Relaxed structures from a DFT study of SiH2Cl2 adsorbed on bare anatase TiO2(101)

They can include metastable forms and reference structures, such as a clean host or a free molecule. Learned potentials proposed many of the starting structures, and made any amorphous part.

A slab (Cl2H2O96SiTi48), relaxed in r2SCAN+rVV10 with the first 36 atoms held:
149
Lattice="11.3252 0 0 0 10.2475 0 0 0 34" pbc="T T F"
O 3.773 1.525 5
O 7.548 1.525 5
O 11.323 1.525 5
O 1.885 6.649 5
O 5.661 6.649 5
O 9.436 6.649 5
O 1.886 3.627 5.66
O 5.661 3.627 5.66
O 9.436 3.627 5.66
O 3.773 8.751 5.66
O 7.548 8.751 5.66
O 11.323 8.751 5.66
Ti 3.774 3.12 5.878
Ti 7.549 3.12 5.878
Ti 11.324 3.12 5.878
Ti 1.886 8.243 5.878
Ti 5.661 8.243 5.878
Ti 9.436 8.243 5.878
Ti 3.773 0.345 6.408
Ti 7.548 0.345 6.408
Ti 11.323 0.345 6.408
O 3.773 5.083 6.402
O 7.548 5.083 6.402
O 11.323 5.083 6.402
Ti 1.885 5.469 6.408
Ti 5.66 5.469 6.408
Ti 9.435 5.469 6.408
O 1.886 10.207 6.402
O 5.661 10.207 6.402
O 9.436 10.207 6.402
O 3.773 2.171 7.378
O 7.549 2.171 7.378
O 11.324 2.171 7.378
O 1.886 7.295 7.378
O 5.661 7.295 7.378
O 9.436 7.295 7.378
O 1.886 5.042 8.448
O 5.66 5.041 8.458
O 9.435 5.043 8.451
O 3.776 10.165 8.451
O 7.55 10.159 8.464
O 11.322 10.164 8.451
Ti 3.774 1.673 9.319
Ti 7.546 1.659 9.308
Ti 11.323 1.673 9.319
Ti 1.887 6.797 9.319
Ti 5.661 6.787 9.32
Ti 9.438 6.796 9.32
O 1.886 2.071 9.368
O 5.663 2.068 9.374
O 9.432 2.068 9.373
O 3.775 7.195 9.37
O 7.549 7.195 9.372
O 11.324 7.197 9.369
O 3.775 3.566 9.942
O 7.547 3.564 9.938
O 11.321 3.567 9.939
O 1.887 8.69 9.948
O 5.664 8.688 9.949
Ti 5.665 3.947 10.009
Ti 9.43 3.95 9.991
Ti 1.886 3.951 9.988
O 9.435 8.688 9.954
Ti -0.001 9.078 9.993
Ti 3.777 9.074 9.992
Ti 7.547 9.056 10.023
O 3.773 0.615 10.841
O 11.324 0.614 10.84
O 1.885 5.736 10.837
O 9.428 5.742 10.845
O 7.541 0.606 10.851
O 5.674 5.738 10.851
O 1.889 3.539 11.953
O 5.665 3.534 11.973
O 9.427 3.543 11.951
O 7.547 8.643 12.009
O 3.794 8.661 11.955
O 11.315 8.664 11.962
Ti 3.77 0.205 12.804
Ti 7.542 0.191 12.77
Ti 11.321 0.204 12.809
O 9.428 0.587 12.848
Ti 1.888 5.326 12.804
Ti 5.66 5.316 12.815
Ti 9.443 5.331 12.805
O 1.883 0.586 12.856
O 5.663 0.58 12.873
O 3.779 5.715 12.852
O 7.55 5.72 12.896
O 11.322 5.716 12.856
O 3.772 2.078 13.436
O 7.545 2.077 13.443
O 11.322 2.085 13.411
O 1.887 7.211 13.402
Ti 1.883 2.484 13.481
Ti 5.664 2.47 13.522
Ti 9.427 2.473 13.47
O 5.665 7.194 13.495
O 9.439 7.195 13.482
Ti 0.003 7.611 13.491
Ti 3.774 7.605 13.482
Ti 7.55 7.562 13.596
O 1.888 4.243 14.337
O 5.66 4.239 14.35
O 9.436 4.237 14.334
O 3.756 9.367 14.336
O 7.557 9.389 14.371
O 11.302 9.375 14.35
O 1.87 2 15.428
O 9.473 2.008 15.408
O 0.068 7.139 15.429
O 3.715 7.133 15.418
O 5.644 2.01 15.466
O 7.576 7.19 15.582
Ti 9.478 3.856 16.348
Ti 7.53 9.022 16.258
O 5.646 9.4 16.32
Ti 1.893 3.819 16.392
Ti 5.623 3.836 16.379
O 0.015 4.217 16.362
O 3.762 4.219 16.359
O 7.546 4.293 16.378
Ti 3.77 8.983 16.364
Ti 11.316 8.959 16.398
O 9.424 9.334 16.425
O 1.877 9.354 16.38
Ti 1.876 1.053 16.932
Ti 9.441 1.081 16.921
Ti 0.028 6.188 16.928
Ti 3.758 6.199 16.924
Ti 5.655 1.069 17.02
O 9.483 5.712 17.041
O 3.752 0.566 17.14
O 7.564 0.603 17.056
O 5.62 5.701 17.091
Ti 7.55 6.035 17.14
O 11.319 0.551 17.162
O 1.894 5.658 17.183
O 1.887 2.659 17.802
O 5.646 2.711 17.816
O 9.438 2.69 17.767
O 3.804 7.809 17.781
O 11.322 7.783 17.805
O 7.317 7.967 17.942
Cl 7.659 5.44 19.378
Si 6.746 8.206 19.465
Cl 5.902 10.167 19.517
H 5.591 7.387 19.83
H 7.83 8.313 20.449

A slab (Cl2H2O96SiTi48), relaxed in r2SCAN+rVV10 with the first 36 atoms held:
149
Lattice="11.3252 0 0 0 10.2475 0 0 0 34" pbc="T T F"
O 3.773 1.525 5
O 7.548 1.525 5
O 11.323 1.525 5
O 1.885 6.649 5
O 5.661 6.649 5
O 9.436 6.649 5
O 1.886 3.627 5.66
O 5.661 3.627 5.66
O 9.436 3.627 5.66
O 3.773 8.751 5.66
O 7.548 8.751 5.66
O 11.323 8.751 5.66
Ti 3.774 3.12 5.878
Ti 7.549 3.12 5.878
Ti 11.324 3.12 5.878
Ti 1.886 8.243 5.878
Ti 5.661 8.243 5.878
Ti 9.436 8.243 5.878
Ti 3.773 0.345 6.408
Ti 7.548 0.345 6.408
Ti 11.323 0.345 6.408
O 3.773 5.083 6.402
O 7.548 5.083 6.402
O 11.323 5.083 6.402
Ti 1.885 5.469 6.408
Ti 5.66 5.469 6.408
Ti 9.435 5.469 6.408
O 1.886 10.207 6.402
O 5.661 10.207 6.402
O 9.436 10.207 6.402
O 3.773 2.171 7.378
O 7.549 2.171 7.378
O 11.324 2.171 7.378
O 1.886 7.295 7.378
O 5.661 7.295 7.378
O 9.436 7.295 7.378
O 1.886 5.042 8.45
O 5.661 5.041 8.45
O 9.435 5.041 8.451
O 3.773 10.163 8.451
O 7.549 10.163 8.452
O 11.323 10.161 8.454
Ti 3.774 1.669 9.322
Ti 7.549 1.668 9.322
Ti 11.323 1.664 9.321
Ti 1.885 6.794 9.32
Ti 5.661 6.794 9.321
Ti 9.436 6.793 9.321
O 1.885 2.067 9.371
O 5.661 2.068 9.37
O 9.436 2.067 9.371
O 3.773 7.194 9.37
O 7.549 7.194 9.371
O 11.324 7.193 9.371
O 3.773 3.565 9.94
O 7.549 3.564 9.941
O 11.323 3.564 9.939
O 1.886 8.688 9.947
O 5.661 8.688 9.947
O 9.436 8.688 9.947
Ti 1.884 3.948 9.987
Ti 9.437 3.95 9.989
Ti 5.661 3.95 9.988
Ti 3.773 9.075 9.992
Ti 7.549 9.075 9.993
Ti 11.323 9.073 10
O 3.775 0.608 10.844
O 7.548 0.608 10.845
O 11.322 0.605 10.847
O 1.884 5.733 10.844
O 5.661 5.732 10.843
O 9.438 5.732 10.844
O 1.884 3.527 11.952
O 5.661 3.527 11.957
O 9.437 3.527 11.956
O 11.324 8.644 11.973
O 3.771 8.65 11.962
O 7.551 8.651 11.963
Ti 3.775 0.185 12.816
Ti 7.548 0.185 12.816
Ti 11.322 0.176 12.817
Ti 1.885 5.315 12.804
Ti 5.662 5.311 12.81
Ti 9.436 5.311 12.811
O 1.885 0.569 12.858
O 5.661 0.571 12.862
O 9.436 0.569 12.862
O -0.001 5.697 12.867
O 3.773 5.7 12.857
O 7.549 5.699 12.858
O 3.774 2.066 13.431
O 7.548 2.066 13.434
O 11.323 2.066 13.431
O 5.662 7.192 13.433
O 9.436 7.188 13.447
Ti 1.884 2.461 13.47
Ti 5.661 2.469 13.482
Ti 9.437 2.466 13.479
O 1.886 7.186 13.453
Ti 3.774 7.592 13.486
Ti 7.548 7.591 13.488
Ti 11.323 7.588 13.513
O 1.892 4.217 14.339
O 5.66 4.222 14.348
O 9.43 4.22 14.345
O 3.771 9.349 14.355
O 7.547 9.347 14.356
O 11.324 9.346 14.361
O 1.885 1.968 15.42
O 5.66 1.971 15.431
O 9.437 1.97 15.426
O 3.795 7.103 15.43
O 7.541 7.097 15.434
O 11.313 7.094 15.464
Ti 1.879 3.815 16.354
Ti 5.661 3.799 16.393
Ti 9.437 3.807 16.383
O 3.776 4.192 16.379
O 7.546 4.192 16.38
O 11.321 4.203 16.361
Ti 3.769 8.928 16.401
Ti 7.549 8.927 16.4
Ti 11.323 8.921 16.406
O 1.885 9.321 16.395
O 5.658 9.317 16.4
O 9.435 9.316 16.4
Ti 1.882 1.036 16.929
Ti 5.659 1.025 16.932
Ti 9.438 1.03 16.93
Ti 3.782 6.147 16.923
Ti 7.547 6.147 16.933
Ti 11.324 6.145 16.987
O 1.895 5.653 17.112
O 3.769 0.525 17.16
O 7.548 0.523 17.156
O 11.324 0.528 17.157
O 5.662 5.638 17.167
O 9.427 5.643 17.156
O 1.876 2.65 17.787
O 5.657 2.627 17.806
O 9.438 2.634 17.797
O 3.763 7.745 17.807
O 7.547 7.749 17.808
O 0.005 7.767 17.827
H 2.896 4.631 19.427
Cl 0.008 4.934 19.664
Si 1.858 4.453 20.454
Cl 1.834 2.533 21.116
H 2.051 5.342 21.611
